Relaxed point defects in CaMg9Si10As20 (I-4)

Each is one defect in a periodic cell, named by the atoms that it adds and removes. Nearby atoms may have rearranged, and its site needn't be the most stable one. Unless it was free, the lattice is the bulk crystal's, which may come from another functional.

Mg in place of one As atom (As39Ca2Mg19Si20, charge +3), relaxed in r2SCAN:
80
Lattice="0 0 10.564 0 -13.3916 0 13.3916 0 0" pbc="T T T"
Ca 0.445 -13.267 0.839
As 5.787 -11.279 1.201
As 3.125 -3.227 1.214
As 7.517 -2.157 1.244
As 11.095 -0.574 1.193
As 10.268 -10.115 1.339
As 0.487 -8.569 1.301
As 4.906 -7.465 1.272
As 8.488 -5.908 1.267
As 12.867 -4.755 1.304
Mg 3.525 -12.188 2.428
Si 10.615 -12.115 2.54
Mg 4.013 -5.341 2.548
Mg 6.738 -0.048 2.546
Si 5.429 -9.353 2.579
Mg 9.385 -7.974 2.59
Si 13.352 -6.662 2.573
Si 8.005 -4.018 2.607
Mg 11.905 -2.68 2.564
Si 2.675 -1.45 2.68
Mg 1.039 -9.9 3.424
As 12.659 -11.756 3.707
As 8.788 -12.606 3.938
As 7.344 -9.02 3.891
As 11.492 -7.146 3.927
As 1.931 -6.286 3.857
As 6.041 -4.382 3.876
As 0.696 -1.839 3.866
As 4.562 -0.826 3.946
As 3.605 -9.946 4.013
As 9.893 -3.568 3.959
Mg 11.79 -9.515 5.063
Mg 1.37 -4.08 5.166
Si 13.351 -0.041 5.237
Si 8.057 -10.799 5.253
Si 2.572 -8.081 5.264
Si 10.793 -5.328 5.267
Si 5.36 -2.681 5.309
Mg 9.366 -1.384 5.282
Ca 6.627 -6.715 5.425
Mg 4.038 -12.129 5.543
As 0.667 -8.939 6.361
As 3.503 -3.459 6.549
As 1.741 -12.67 6.563
As 6.268 -11.511 6.615
As 9.839 -10.066 6.633
As 9.092 -6.135 6.647
As 12.603 -4.513 6.556
As 7.16 -1.929 6.61
As 11.551 -0.76 6.569
As 4.216 -7.419 6.766
Si 1.223 -10.753 7.833
Mg 13.357 -6.733 7.772
Si 9.465 -8.083 7.899
Si 3.908 -5.371 7.916
Mg 8.058 -4.064 7.889
Si 12.073 -2.624 7.921
Mg 2.555 -1.406 7.917
Si 6.704 -0.017 7.915
Mg 10.777 -12.125 8.042
Mg 5.426 -9.452 7.953
As 3.141 -10.147 9.105
As 5.89 -4.938 9.134
As 4.714 -0.46 9.144
As 7.501 -8.496 9.189
As 11.349 -7.62 9.229
As 2.007 -5.817 9.221
As 10.142 -3.169 9.172
As 8.571 -12.956 9.25
As 12.897 -11.29 9.363
As 0.499 -2.106 9.367
Si 4.006 -11.952 10.309
Mg 5.345 -2.695 10.444
Mg 8.135 -10.696 10.51
Mg 2.674 -7.973 10.547
Si 6.707 -6.696 10.507
Mg 10.709 -5.385 10.488
Si 1.25 -3.997 10.523
Si 9.321 -1.408 10.5
Si 12.092 -9.425 10.556

Mg in place of one As atom (As39Ca2Mg19Si20, charge +5), loosely relaxed in r2SCAN:
80
Lattice="0 0 10.564 0 -13.3916 0 13.3916 0 0" pbc="T T T"
Si 1.408 -4.195 0.036
Si 6.68 -6.646 0.058
Mg 2.778 -8.041 0.172
Mg 10.599 -5.092 0.152
Mg 7.763 -10.633 0.343
As 1.903 -12.852 1.18
Mg 12.843 -11.557 1.206
As 11.241 -0.48 1.173
As 5.541 -11.407 1.318
As 12.938 -4.821 1.326
As 3.119 -3.159 1.287
As 7.533 -2.006 1.316
As 0.391 -8.649 1.425
As 8.405 -5.774 1.417
As 4.944 -7.389 1.526
Si 5.343 -9.461 2.57
Mg 12.106 -2.682 2.619
Si 2.525 -1.302 2.633
Si 0.024 -6.639 2.709
Mg 4.003 -5.135 2.719
Si 7.984 -3.835 2.701
Mg 6.535 -0.046 2.69
Mg 1.725 -10.77 2.789
Mg 9.379 -7.696 2.754
Si 10.653 -12.64 3.026
As 7.633 -9.528 3.299
As 9.979 -3.519 3.944
As 12.545 -11.617 3.956
As 11.535 -7.184 3.979
As 1.937 -6.19 3.985
As 6.115 -4.257 4.029
As 0.702 -1.825 4.043
As 4.403 -0.757 3.999
As 8.699 -12.826 4.152
As 3.607 -9.776 4.151
Ca 6.503 -7.01 4.509
Si 8.09 -10.81 5.264
Mg 12.021 -9.369 5.273
Si 10.617 -5.397 5.251
Si 5.266 -2.534 5.322
Si 2.684 -7.956 5.357
Mg 1.297 -4.035 5.355
Si 13.382 -0.033 5.37
Mg 4.006 -12.039 5.465
Mg 9.423 -1.568 5.575
As 8.694 -6.183 6.387
As 9.83 -9.897 6.548
As 0.807 -8.758 6.549
As 6.23 -11.365 6.626
As 4.518 -7.259 6.612
As 12.415 -4.629 6.554
As 3.542 -3.526 6.591
As 7.068 -1.808 6.697
As 1.74 -12.607 6.766
As 11.624 -0.726 6.819
Si 9.243 -7.982 7.818
Mg 7.902 -4.086 7.805
Mg 10.486 -11.952 7.924
Si 1.338 -10.558 7.93
Mg 0.059 -6.613 7.918
Mg 2.74 -1.501 7.897
Si 6.672 -13.251 7.992
Mg 5.386 -9.292 8.013
Si 4.058 -5.39 7.957
Si 12.011 -2.808 7.965
As 0.638 -2.603 9.131
As 12.606 -10.742 9.185
As 11.064 -7.193 9.2
As 10.001 -3.085 9.178
As 4.72 -0.414 9.208
As 3.207 -10.179 9.279
As 2.186 -5.983 9.298
As 5.912 -4.862 9.303
Ca 0.037 -0.004 9.278
As 8.533 -12.737 9.413
As 7.521 -8.496 9.395
Si 12.341 -8.73 10.21
Si 3.788 -12.084 10.512
Mg 5.348 -2.611 10.536
Si 9.295 -1.268 10.534

Mg in place of one As atom (As39Ca2Mg19Si20, charge -1), loosely relaxed in r2SCAN:
80
Lattice="0 0 10.564 0 -13.3916 0 13.3916 0 0" pbc="T T T"
Mg 7.986 -10.745 0.025
Si 12.069 -9.385 0.011
Si 6.683 -6.709 0.011
Mg 10.701 -5.366 0.009
Mg 5.311 -2.638 0.01
Ca 0.772 -13.241 0.705
As 5.639 -11.363 1.184
As 11.244 -0.527 1.205
As 10.239 -10.153 1.316
As 0.459 -8.499 1.29
As 12.903 -4.744 1.312
As 3.157 -3.356 1.343
As 7.584 -2.09 1.279
As 4.896 -7.517 1.365
As 8.475 -5.926 1.356
Mg 3.36 -12.297 2.309
Si 10.675 -12.109 2.589
Si 5.322 -9.489 2.614
Mg 9.388 -8.054 2.61
Si 13.358 -6.635 2.632
Mg 3.979 -5.422 2.642
Si 8.028 -3.963 2.63
Mg 12.006 -2.634 2.593
Si 2.599 -1.41 2.608
Mg 6.631 -0.026 2.612
Mg 1.223 -10.513 2.689
As 7.32 -9.158 3.837
As 6.041 -4.286 3.836
As 8.799 -12.652 3.912
As 12.566 -11.635 3.919
As 3.406 -9.858 4.018
As 11.465 -7.145 3.953
As 1.877 -6.223 3.967
As 9.956 -3.567 3.959
As 0.706 -1.879 3.993
As 4.499 -0.844 3.997
Ca 6.719 -6.702 5.068
Mg 11.991 -9.399 5.196
Si 8.097 -10.851 5.256
Si 2.622 -8.004 5.333
Si 10.776 -5.338 5.32
Mg 1.361 -4.028 5.313
Si 5.37 -2.609 5.316
Mg 9.43 -1.385 5.289
Si 13.372 -0.03 5.271
Mg 3.988 -12.047 5.444
As 0.748 -8.791 6.537
As 1.74 -12.61 6.62
As 6.283 -11.522 6.586
As 9.875 -10.005 6.611
As 4.396 -7.191 6.61
As 3.555 -3.405 6.623
As 7.232 -1.941 6.587
As 11.584 -0.756 6.641
As 9.001 -6.116 6.655
As 12.574 -4.561 6.656
Mg 5.42 -9.324 7.767
Si 1.288 -10.645 7.88
Si 9.394 -8.07 7.922
Mg 13.382 -6.705 7.944
Mg 2.662 -1.32 7.95
Si 6.75 -0.036 7.901
Si 4.009 -5.309 7.955
Mg 8.049 -4.032 7.961
Si 12.099 -2.643 7.983
Mg 10.833 -12.057 8.053
As 3.295 -10.155 8.989
As 8.632 -12.911 9.235
As 7.456 -8.515 9.232
As 4.82 -0.458 9.165
As 11.271 -7.595 9.263
As 2.113 -5.854 9.252
As 5.923 -4.876 9.279
As 10.16 -3.144 9.25
As 12.95 -11.222 9.392
As 0.595 -2.172 9.352
Si 3.695 -12.076 10.302
Mg 2.716 -8.09 10.514
Si 9.405 -1.321 10.55
Si 1.35 -4.043 10.557

Mg in place of one As atom (As39Ca2Mg19Si20, charge -3), loosely relaxed in r2SCAN:
80
Lattice="0 0 10.564 0 -13.3916 0 13.3916 0 0" pbc="T T T"
Si 1.362 -4.194 0.014
Mg 2.667 -8.148 0.095
Si 6.721 -6.683 0.086
Mg 5.383 -2.708 0.14
Mg 7.957 -10.57 0.18
Mg 10.583 -5.26 0.165
Si 11.526 -8.729 0.3
Mg 10.713 -11.222 0.438
As 2.086 -12.858 1.222
As 5.764 -11.407 1.276
As 0.347 -8.508 1.285
As 3.105 -3.28 1.32
As 7.649 -2.041 1.262
As 11.238 -0.37 1.295
As 4.92 -7.517 1.426
As 12.917 -4.807 1.378
As 8.472 -6.022 1.586
Mg 9.747 -8.845 2.272
Mg 1.168 -10.717 2.54
Mg 12.092 -2.566 2.534
Si 5.358 -9.534 2.613
Mg 3.933 -5.369 2.646
Si 8.08 -3.904 2.633
Si 2.611 -1.324 2.6
Si 13.371 -6.711 2.722
Mg 6.794 -0.005 2.684
Si 10.64 -11.899 2.93
As 7.463 -9.344 3.678
As 6.03 -4.194 3.734
As 3.387 -9.877 3.89
As 11.416 -7.261 3.936
As 4.559 -0.798 3.865
As 1.892 -6.241 4.034
As 10.022 -3.507 3.97
As 0.765 -1.852 3.99
As 8.854 -12.764 4.214
As 12.667 -11.659 4.157
Ca 6.836 -6.758 4.478
Mg 4.036 -12.04 5.232
Si 10.713 -5.409 5.245
Si 5.31 -2.585 5.234
Si 8.019 -10.872 5.34
Si 2.7 -8.079 5.299
Mg 1.35 -4.027 5.307
Mg 12.108 -9.38 5.367
Si 0.148 -0.062 5.412
Mg 9.507 -1.455 5.576
As 9.772 -9.826 6.542
As 4.612 -7.295 6.459
As 8.799 -6.039 6.476
As 0.956 -8.906 6.643
As 12.528 -4.623 6.555
As 3.585 -3.515 6.579
As 7.106 -1.926 6.615
As 2.023 -12.803 6.66
As 6.169 -11.492 6.658
As 11.745 -0.715 6.873
Mg 10.693 -11.796 7.918
Mg 5.35 -9.351 7.943
Si 9.295 -7.885 7.868
Mg 0.034 -6.776 7.89
Si 4.097 -5.443 7.888
Mg 8.006 -4.017 7.942
Si 1.318 -10.875 7.972
Si 12.09 -2.792 7.978
Mg 2.775 -1.515 8.004
Si 6.671 -0.03 7.961
As 11.154 -7.169 9.114
As 3.266 -10.294 9.248
As 2.186 -5.983 9.232
As 8.577 -12.754 9.262
As 12.563 -10.457 9.319
As 7.446 -8.447 9.25
As 5.934 -4.886 9.318
As 10.111 -3.075 9.28
As 0.627 -2.452 9.256
As 4.808 -0.559 9.331
Ca 13.38 -13.127 9.682
Si 9.432 -1.173 10.549
Si 3.96 -12.122 10.561

Mg in place of one As atom (As39Ca2Mg19Si20, charge +2, atomic moments summing to 0.5 μB), relaxed in r2SCAN:
80
Lattice="0 0 10.564 0 -13.3916 0 13.3916 0 0" pbc="T T T"
Ca 0.557 -13.278 0.742
As 5.73 -11.312 1.178
As 3.087 -3.192 1.242
As 7.549 -2.118 1.239
As 11.165 -0.589 1.174
As 10.276 -10.167 1.31
As 0.485 -8.563 1.304
As 12.866 -4.763 1.291
As 4.912 -7.475 1.35
As 8.456 -5.921 1.351
Mg 3.464 -12.191 2.409
Si 10.654 -12.147 2.541
Mg 3.956 -5.313 2.533
Si 5.436 -9.424 2.574
Mg 9.424 -8.044 2.559
Si 13.345 -6.658 2.58
Si 7.999 -3.963 2.613
Mg 11.927 -2.685 2.585
Mg 6.693 -0.032 2.561
Si 2.595 -1.402 2.72
Mg 1.035 -9.896 3.437
As 12.659 -11.755 3.759
As 7.4 -9.174 3.821
As 5.971 -4.22 3.789
As 8.815 -12.678 3.919
As 11.478 -7.166 3.931
As 1.909 -6.259 3.866
As 3.603 -9.938 4.022
As 9.894 -3.579 3.978
As 0.668 -1.889 3.965
As 4.521 -0.798 3.97
Ca 6.717 -6.681 4.902
Mg 11.828 -9.501 5.119
Si 2.643 -8.032 5.25
Si 8.1 -10.883 5.257
Si 10.741 -5.369 5.29
Mg 1.346 -4.097 5.254
Si 5.329 -2.616 5.337
Mg 9.359 -1.413 5.326
Si 13.34 -0.057 5.28
Mg 4.029 -12.1 5.558
As 0.738 -8.883 6.359
As 1.734 -12.651 6.589
As 6.288 -11.512 6.613
As 9.851 -10.077 6.648
As 4.421 -7.263 6.555
As 8.972 -6.183 6.599
As 12.549 -4.567 6.591
As 3.499 -3.435 6.588
As 7.142 -1.922 6.648
As 11.536 -0.769 6.615
Si 1.273 -10.694 7.831
Mg 5.453 -9.338 7.808
Mg 13.362 -6.742 7.826
Si 9.41 -8.096 7.907
Si 3.97 -5.361 7.898
Mg 8.013 -4.097 7.892
Si 12.048 -2.662 7.933
Mg 2.581 -1.379 7.932
Si 6.68 -0.005 7.952
Mg 10.799 -12.118 8.079
As 3.244 -10.116 8.991
As 7.481 -8.519 9.237
As 11.311 -7.616 9.233
As 2.066 -5.854 9.209
As 5.886 -4.913 9.22
As 10.111 -3.193 9.18
As 4.704 -0.445 9.193
As 8.583 -12.943 9.253
As 12.942 -11.252 9.346
As 0.506 -2.163 9.333
Si 3.835 -11.954 10.346
Mg 2.708 -8.038 10.536
Si 6.692 -6.706 10.546
Mg 10.677 -5.394 10.532
Si 1.272 -4.029 10.512
Mg 5.322 -2.662 10.506
Si 9.352 -1.389 10.494
Mg 8.074 -10.724 10.556
Si 12.092 -9.423 10.552

Mg in place of one As atom (As39Ca2Mg19Si20, charge +4, atomic moments summing to 0.4 μB), loosely relaxed in r2SCAN:
80
Lattice="0 0 10.564 0 -13.3916 0 13.3916 0 0" pbc="T T T"
Si 1.402 -4.191 0.035
Si 6.688 -6.656 0.062
Mg 10.603 -5.093 0.145
Mg 2.787 -8.059 0.171
Mg 7.838 -10.653 0.428
As 1.89 -12.83 1.197
Mg 12.707 -11.491 1.192
As 11.277 -0.529 1.181
As 5.557 -11.408 1.32
As 12.935 -4.81 1.337
As 3.115 -3.155 1.288
As 7.552 -1.996 1.31
As 0.405 -8.638 1.412
As 8.413 -5.781 1.421
As 4.946 -7.391 1.53
Si 5.329 -9.469 2.575
Mg 12.083 -2.655 2.62
Si 2.519 -1.29 2.632
Mg 9.398 -7.747 2.696
Si 0.018 -6.643 2.706
Mg 3.993 -5.138 2.716
Si 7.994 -3.828 2.693
Mg 6.58 -0.028 2.727
Si 10.595 -12.33 2.8
Mg 1.602 -10.788 2.852
As 7.607 -9.499 3.321
As 12.559 -11.625 3.969
As 11.524 -7.204 3.974
As 1.932 -6.193 3.991
As 6.112 -4.24 4.009
As 9.974 -3.525 3.959
As 0.7 -1.826 4.047
As 4.411 -0.755 3.994
As 8.765 -12.824 4.139
As 3.568 -9.793 4.125
Ca 6.528 -6.984 4.509
Si 8.082 -10.845 5.233
Si 10.61 -5.412 5.248
Mg 12.03 -9.392 5.275
Si 5.268 -2.53 5.327
Si 2.69 -7.968 5.354
Mg 1.296 -4.031 5.36
Si 13.379 -0.02 5.362
Mg 3.99 -12.039 5.465
Mg 9.418 -1.53 5.551
As 8.698 -6.185 6.41
As 9.814 -9.903 6.533
As 6.224 -11.374 6.618
As 0.817 -8.759 6.561
As 4.531 -7.274 6.612
As 12.413 -4.648 6.55
As 3.545 -3.529 6.594
As 7.071 -1.811 6.702
As 1.736 -12.622 6.785
As 11.626 -0.734 6.809
Si 9.245 -7.997 7.829
Mg 7.909 -4.075 7.812
Mg 10.479 -11.963 7.907
Si 1.347 -10.57 7.935
Mg 0.07 -6.624 7.928
Si 12.009 -2.815 7.949
Mg 2.75 -1.487 7.897
Si 6.668 -13.252 7.997
Mg 5.406 -9.311 8.027
Si 4.064 -5.399 7.957
As 0.655 -2.631 9.081
As 12.607 -10.747 9.157
As 11.074 -7.193 9.188
As 10.008 -3.083 9.177
As 4.724 -0.424 9.227
As 3.217 -10.194 9.283
As 2.194 -5.989 9.309
As 5.92 -4.872 9.306
As 8.532 -12.739 9.414
As 7.538 -8.523 9.426
Ca 13.387 -0.04 9.359
Si 12.319 -8.756 10.222
Si 3.791 -12.095 10.534
Si 9.339 -1.253 10.54
Mg 5.362 -2.618 10.553

Mg in place of one As atom (As39Ca2Mg19Si20, charge -2, atomic moments summing to 0.3 μB), loosely relaxed in r2SCAN:
80
Lattice="0 0 10.564 0 -13.3916 0 13.3916 0 0" pbc="T T T"
Si 3.959 -12.132 0.009
Si 1.366 -4.245 0.037
Mg 5.407 -2.659 0.034
Mg 2.519 -8.182 0.15
Si 6.668 -6.691 0.077
Mg 10.602 -5.328 0.117
Mg 11.239 -11.159 0.391
Si 11.168 -8.591 0.517
Mg 8.322 -10.507 0.613
As 2.063 -12.845 1.22
As 5.815 -11.365 1.2
As 11.305 -0.461 1.226
As 0.126 -8.632 1.311
As 3.134 -3.242 1.266
As 7.62 -1.971 1.273
As 4.862 -7.483 1.427
As 12.915 -4.872 1.393
As 8.378 -5.837 1.511
Si 5.367 -9.516 2.536
Mg 9.7 -7.878 2.526
Mg 12.112 -2.616 2.521
Mg 1.165 -10.736 2.622
Mg 3.983 -5.272 2.632
Si 2.597 -1.32 2.592
Mg 6.704 -13.362 2.702
Si 10.584 -12.032 2.742
Si 0.001 -6.774 2.741
Si 8.023 -3.814 2.665
As 7.601 -9.402 3.395
As 3.444 -9.873 3.881
As 6.064 -4.222 3.866
As 10.016 -3.519 3.95
As 4.508 -0.807 3.925
As 1.963 -6.24 3.979
As 0.761 -1.862 3.991
As 12.569 -11.692 4.103
As 8.84 -12.799 4.159
As 11.569 -7.236 4.19
Ca 6.735 -6.879 4.437
Si 8.051 -10.854 5.225
Mg 3.982 -12.049 5.3
Si 2.797 -8.046 5.253
Si 10.672 -5.384 5.314
Mg 1.318 -4.067 5.296
Si 5.297 -2.578 5.3
Si 0.058 -0.069 5.381
Mg 12.087 -9.52 5.538
Mg 9.458 -1.493 5.536
As 8.722 -6.103 6.44
As 1.022 -8.861 6.53
As 4.659 -7.323 6.521
As 6.181 -11.434 6.58
As 9.707 -9.866 6.569
As 12.506 -4.663 6.595
As 3.546 -3.543 6.594
As 1.903 -12.786 6.731
As 7.098 -1.896 6.669
As 11.7 -0.825 6.824
Mg 10.656 -11.947 7.805
Si 1.385 -10.757 7.88
Si 9.262 -7.908 7.89
Mg 0.017 -6.832 7.904
Si 4.076 -5.467 7.9
Mg 7.988 -4.052 7.903
Si 6.743 -13.316 7.961
Mg 5.422 -9.375 8.043
Si 12.064 -2.843 7.998
Mg 2.769 -1.548 8.021
As 12.678 -10.576 8.843
As 11.147 -7.273 9.108
As 2.169 -6.029 9.249
As 3.252 -10.282 9.279
As 5.915 -4.905 9.293
As 10.076 -3.122 9.276
As 0.619 -2.525 9.265
As 4.817 -0.487 9.252
As 8.642 -12.666 9.376
As 7.526 -8.529 9.426
Ca 0.066 -13.223 9.535
Si 9.443 -1.189 10.531

Mg in place of one Si atom (As40Ca2Mg19Si19, charge -2), relaxed in r2SCAN:
80
Lattice="0 0 10.564 0 -13.3916 0 13.3916 0 0" pbc="T T T"
Si 4.104 -12.046 0.022
Si 9.297 -1.349 0.019
Ca 0.007 0 0.012
Mg 2.728 -8.018 0.098
Mg 10.672 -5.377 0.092
As 10.189 -10.104 1.202
As 3.204 -3.288 1.199
As 5.911 -11.265 1.309
As 0.475 -8.577 1.301
As 12.92 -4.813 1.302
As 7.485 -2.121 1.309
As 2.389 -12.806 1.397
As 4.937 -7.447 1.397
As 8.461 -5.94 1.389
As 11.01 -0.583 1.388
Si 10.664 -11.966 2.596
Mg 1.296 -10.712 2.615
Mg 9.392 -8.077 2.633
Si -0.001 -6.695 2.627
Mg 4.001 -5.314 2.638
Mg 12.099 -2.677 2.615
Si 2.73 -1.426 2.597
Mg 6.698 -13.39 2.678
Si 5.371 -9.41 2.658
Si 8.02 -3.977 2.654
As 12.546 -11.499 3.811
As 0.852 -1.904 3.816
As 7.323 -9.054 3.925
As 11.492 -7.178 3.948
As 1.899 -6.222 3.946
As 6.071 -4.34 3.923
As 9.965 -3.545 3.948
As 8.83 -12.571 3.984
As 3.428 -9.858 3.95
As 4.566 -0.829 3.983
Mg 12.044 -9.426 5.217
Mg 1.358 -3.972 5.221
Mg 3.976 -12.041 5.344
Si 8.051 -10.791 5.302
Si 2.603 -8.052 5.256
Ca 6.706 -6.693 5.29
Si 10.795 -5.346 5.258
Si 5.347 -2.603 5.304
Mg 9.426 -1.355 5.341
Mg 0.003 -0.004 5.281
As 6.223 -11.491 6.619
As 9.854 -9.963 6.609
As 0.828 -8.829 6.582
As 4.335 -7.316 6.635
As 12.569 -4.561 6.577
As 3.543 -3.426 6.618
As 7.173 -1.893 6.612
As 1.902 -12.54 6.746
As 9.067 -6.067 6.652
As 11.495 -0.848 6.747
Si 6.696 -13.389 7.94
Mg 10.718 -12.097 7.946
Mg 5.314 -9.388 7.923
Si 9.415 -8.022 7.91
Mg 0 -6.695 7.881
Si 3.978 -5.369 7.911
Mg 8.08 -3.993 7.926
Mg 2.678 -1.292 7.948
Si 1.427 -10.663 7.969
Si 11.967 -2.724 7.967
As 12.811 -11.02 9.176
As 7.449 -8.463 9.168
As 5.946 -4.934 9.165
As 0.583 -2.379 9.173
As 8.582 -12.919 9.259
As 11.272 -7.49 9.254
As 2.121 -5.912 9.254
As 4.814 -0.478 9.263
As 3.292 -10.189 9.362
As 10.107 -3.207 9.36
Mg 8.019 -10.669 10.465
Si 12.05 -9.299 10.54
Si 1.349 -4.098 10.538
Mg 5.376 -2.726 10.467
Si 6.699 -6.697 10.561

Mg in place of one Si atom (As40Ca2Mg19Si19, charge -1, atomic moments summing to 0.5 μB), relaxed in r2SCAN:
80
Lattice="0 0 10.564 0 -13.3916 0 13.3916 0 0" pbc="T T T"
Si 4.105 -12.041 0.014
Si 6.702 -6.696 0
Si 9.288 -1.354 0.014
Ca 0.002 -0.004 0.014
Mg 2.729 -8.007 0.109
Mg 10.671 -5.371 0.082
As 10.207 -10.11 1.236
As 3.211 -3.295 1.194
As 5.913 -11.272 1.311
As 0.473 -8.582 1.32
As 12.918 -4.821 1.305
As 7.474 -2.118 1.297
As 2.395 -12.82 1.377
As 4.939 -7.444 1.395
As 8.467 -5.931 1.383
As 11.014 -0.606 1.384
Si 10.657 -12.011 2.603
Mg 1.356 -10.73 2.588
Si 5.377 -9.408 2.649
Mg 9.384 -8.066 2.636
Si 13.388 -6.697 2.642
Mg 4.007 -5.317 2.64
Si 8.009 -3.974 2.647
Mg 12.091 -2.696 2.626
Si 2.74 -1.431 2.587
Mg 6.703 -0.004 2.677
As 12.565 -11.446 3.78
As 0.851 -1.875 3.809
As 3.435 -9.847 3.942
As 7.324 -9.058 3.921
As 1.903 -6.225 3.946
As 6.07 -4.337 3.927
As 9.954 -3.543 3.95
As 8.831 -12.578 3.998
As 11.485 -7.174 3.953
As 4.567 -0.832 3.978
Mg 12.024 -9.408 5.246
Mg 1.348 -3.973 5.201
Mg 4.005 -12.029 5.313
Si 8.058 -10.787 5.304
Si 2.604 -8.053 5.259
Ca 6.708 -6.693 5.295
Si 10.788 -5.342 5.261
Si 5.344 -2.604 5.305
Mg 0.025 0.001 5.296
Mg 9.425 -1.364 5.353
As 6.226 -11.478 6.614
As 9.852 -9.968 6.624
As 0.822 -8.825 6.577
As 4.337 -7.326 6.636
As 12.571 -4.554 6.567
As 3.534 -3.436 6.605
As 7.172 -1.9 6.613
As 9.069 -6.068 6.659
As 11.5 -0.824 6.745
As 1.945 -12.506 6.76
Si 6.692 -13.388 7.918
Mg 5.326 -9.383 7.934
Si 9.418 -8.023 7.917
Mg 13.384 -6.69 7.879
Si 3.969 -5.383 7.907
Mg 8.072 -4.002 7.927
Mg 2.643 -1.342 7.937
Mg 10.701 -12.095 7.964
Si 1.416 -10.635 7.989
Si 11.966 -2.722 7.953
As 12.805 -11.019 9.182
As 7.464 -8.469 9.187
As 5.938 -4.943 9.157
As 0.566 -2.384 9.182
As 4.795 -0.462 9.225
As 8.563 -12.92 9.269
As 11.276 -7.495 9.261
As 2.109 -5.91 9.252
As 10.104 -3.2 9.344
As 3.295 -10.177 9.369
Mg 5.367 -2.728 10.439
Mg 8.027 -10.673 10.489
Si 1.347 -4.103 10.548
Si 12.052 -9.305 10.554

Si in place of one Ca atom (As40CaMg18Si21, charge +2), loosely relaxed in r2SCAN:
80
Lattice="0 0 10.564 0 -13.3916 0 13.3916 0 0" pbc="T T T"
Mg 7.969 -10.717 0.054
Si 12.082 -9.457 0.073
Si 1.313 -3.942 0.068
Mg 5.426 -2.683 0.058
As 2.033 -12.831 1.278
As 5.686 -11.325 1.307
As 10.248 -10.172 1.342
As 0.508 -8.603 1.302
As 4.881 -7.464 1.311
As 8.513 -5.929 1.311
As 12.887 -4.791 1.306
As 3.143 -3.221 1.335
As 7.708 -2.064 1.313
As 11.368 -0.556 1.267
Mg 6.695 -13.39 2.594
Si 5.308 -9.394 2.62
Mg 9.399 -8.028 2.633
Si -0.001 -6.697 2.63
Mg 3.988 -5.368 2.628
Si 8.083 -3.994 2.62
Si 2.612 -1.353 2.65
Si 10.772 -12.043 2.65
Mg 1.326 -10.658 2.684
Mg 12.06 -2.735 2.681
As 7.301 -9.072 3.838
As 6.082 -4.319 3.827
As 8.845 -12.622 3.911
As 4.541 -0.774 3.904
As 12.64 -11.573 3.982
As 3.435 -9.848 4.002
As 11.496 -7.145 3.963
As 1.896 -6.261 3.963
As 9.956 -3.555 4.004
As 0.744 -1.829 3.983
Si 8.066 -10.803 5.228
Si 5.327 -2.589 5.222
Mg 4.041 -12.021 5.299
Mg 12.024 -9.357 5.258
Si 2.59 -8.07 5.328
Ca 6.703 -6.688 5.282
Si 10.807 -5.332 5.328
Mg 1.378 -4.039 5.252
Mg 9.361 -1.373 5.299
Si 0 -0.003 5.275
As 1.824 -12.645 6.565
As 6.255 -11.495 6.594
As 9.844 -9.956 6.55
As 12.623 -4.543 6.641
As 3.551 -3.433 6.553
As 7.139 -1.895 6.583
As 11.572 -0.748 6.576
As 0.775 -8.851 6.654
As 4.321 -7.304 6.715
As 9.08 -6.083 6.73
Mg 10.66 -12.061 7.871
Si 1.352 -10.782 7.907
Mg 5.369 -9.398 7.922
Si 9.397 -8.082 7.935
Si 3.996 -5.307 7.932
Mg 8.029 -3.985 7.924
Si 12.041 -2.618 7.904
Mg 2.736 -1.325 7.872
Si 6.697 0 7.922
Mg 0.002 -6.696 7.958
As 8.604 -12.889 9.248
As 3.224 -10.252 9.212
As 7.467 -8.516 9.244
As 11.328 -7.71 9.243
As 2.068 -5.692 9.243
As 5.931 -4.884 9.239
As 10.175 -3.147 9.219
As 12.833 -11.369 9.287
As 0.56 -2.04 9.278
As 4.793 -0.512 9.252
Si 3.94 -12.084 10.48
Mg 2.681 -7.973 10.497
Mg 10.715 -5.428 10.498
Si 9.459 -1.311 10.485
Si 6.7 -6.698 10.559
Si 0.014 -0.001 10.557
